Relaxed structures: I4/m Nb5Se4(110) on I4/m Ti5Se4(110)

1 cell of Nb5Se4(110) on 1 of Ti5Se4(110), with [001] along [001]; the film is strained by +1.2% and −2.5% in the plane and +0.5% along its normal. The learned potential PET-MAD placed the film on the substrate, for up to three pairs of terminations. DFT then relaxed up to 6 Å on each side of the interface, with the rest of the substrate held and the rest of the film rigid, and the same atoms of each slab alone.

The interface (10 Nb, 16 Se and 10 Ti atoms), relaxed in r2SCAN+rVV10:
36
Lattice="3.4847 0 0 1.7423 6.8293 0 0 0 38.4" pbc="T T F"
Se 3.484 1.457 6.537
Ti 3.483 6.422 6.841
Se 1.742 4.587 7.284
Ti 1.742 2.245 8.309
Ti 3.486 0.012 8.813
Ti 3.484 4.64 9.218
Se 3.483 2.273 10.238
Ti 1.742 0.447 10.972
Se 1.742 5.36 11.027
Se 1.746 1.492 13.334
Ti 1.746 6.407 13.382
Se 3.489 4.604 14.116
Ti 3.489 2.223 15.143
Ti 1.746 0.029 15.581
Ti 1.747 4.662 16.026
Se 1.746 2.283 17.04
Se 3.49 5.405 17.818
Ti 3.489 0.497 17.851
Se 3.491 1.644 20.102
Nb 3.491 6.48 20.255
Se 1.748 4.588 20.898
Nb 1.75 2.258 22.048
Nb 3.49 0.062 22.5
Nb 3.49 4.701 22.946
Se 3.491 2.364 24.073
Nb 1.749 0.493 24.767
Se 1.749 5.302 24.896
Se 1.749 1.607 27.134
Nb 1.749 6.415 27.264
Se 3.491 4.536 27.909
Nb 3.491 2.208 29.071
Nb 3.492 6.813 29.496
Nb 1.75 4.611 29.964
Se 1.75 2.318 31.163
Nb 3.492 0.408 31.507
Se 3.491 5.279 31.944

The slab of I4/m Ti5Se4(110) alone (8 Se and 10 Ti atoms), relaxed in r2SCAN+rVV10:
18
Lattice="3.4847 0 0 1.7423 6.8293 0 0 0 25.6" pbc="T T F"
Se 3.484 1.457 7.162
Ti 3.483 6.422 7.467
Se 1.742 4.587 7.909
Ti 1.742 2.245 8.934
Ti 3.486 0.012 9.439
Ti 3.484 4.64 9.844
Se 3.483 2.273 10.864
Ti 1.742 0.447 11.598
Se 1.742 5.36 11.652
Se 1.746 1.482 13.96
Ti 1.746 6.392 14.028
Se 3.489 4.584 14.75
Ti 3.488 2.241 15.781
Ti 1.745 0.014 16.181
Ti 1.746 4.582 16.668
Se 1.745 2.252 17.71
Ti 3.488 0.427 18.157
Se 3.488 5.392 18.447

The strained slab of I4/m Nb5Se4(110) alone (10 Nb and 8 Se atoms), relaxed in r2SCAN+rVV10:
18
Lattice="3.4847 0 0 1.7423 6.8293 0 0 0 25.6" pbc="T T F"
Se 3.497 1.525 6.847
Nb 3.496 6.408 7.3
Se 1.754 4.496 7.554
Nb 1.756 2.255 8.829
Nb 3.496 0.096 9.324
Nb 3.494 4.733 9.676
Se 3.497 2.392 10.853
Nb 1.752 0.489 11.549
Se 1.753 5.297 11.678
Se 1.753 1.602 13.916
Nb 1.752 6.41 14.046
Se 3.495 4.531 14.691
Nb 3.495 2.203 15.853
Nb 3.495 6.808 16.278
Nb 1.754 4.606 16.746
Se 1.753 2.313 17.945
Nb 3.495 0.403 18.29
Se 3.495 5.274 18.726
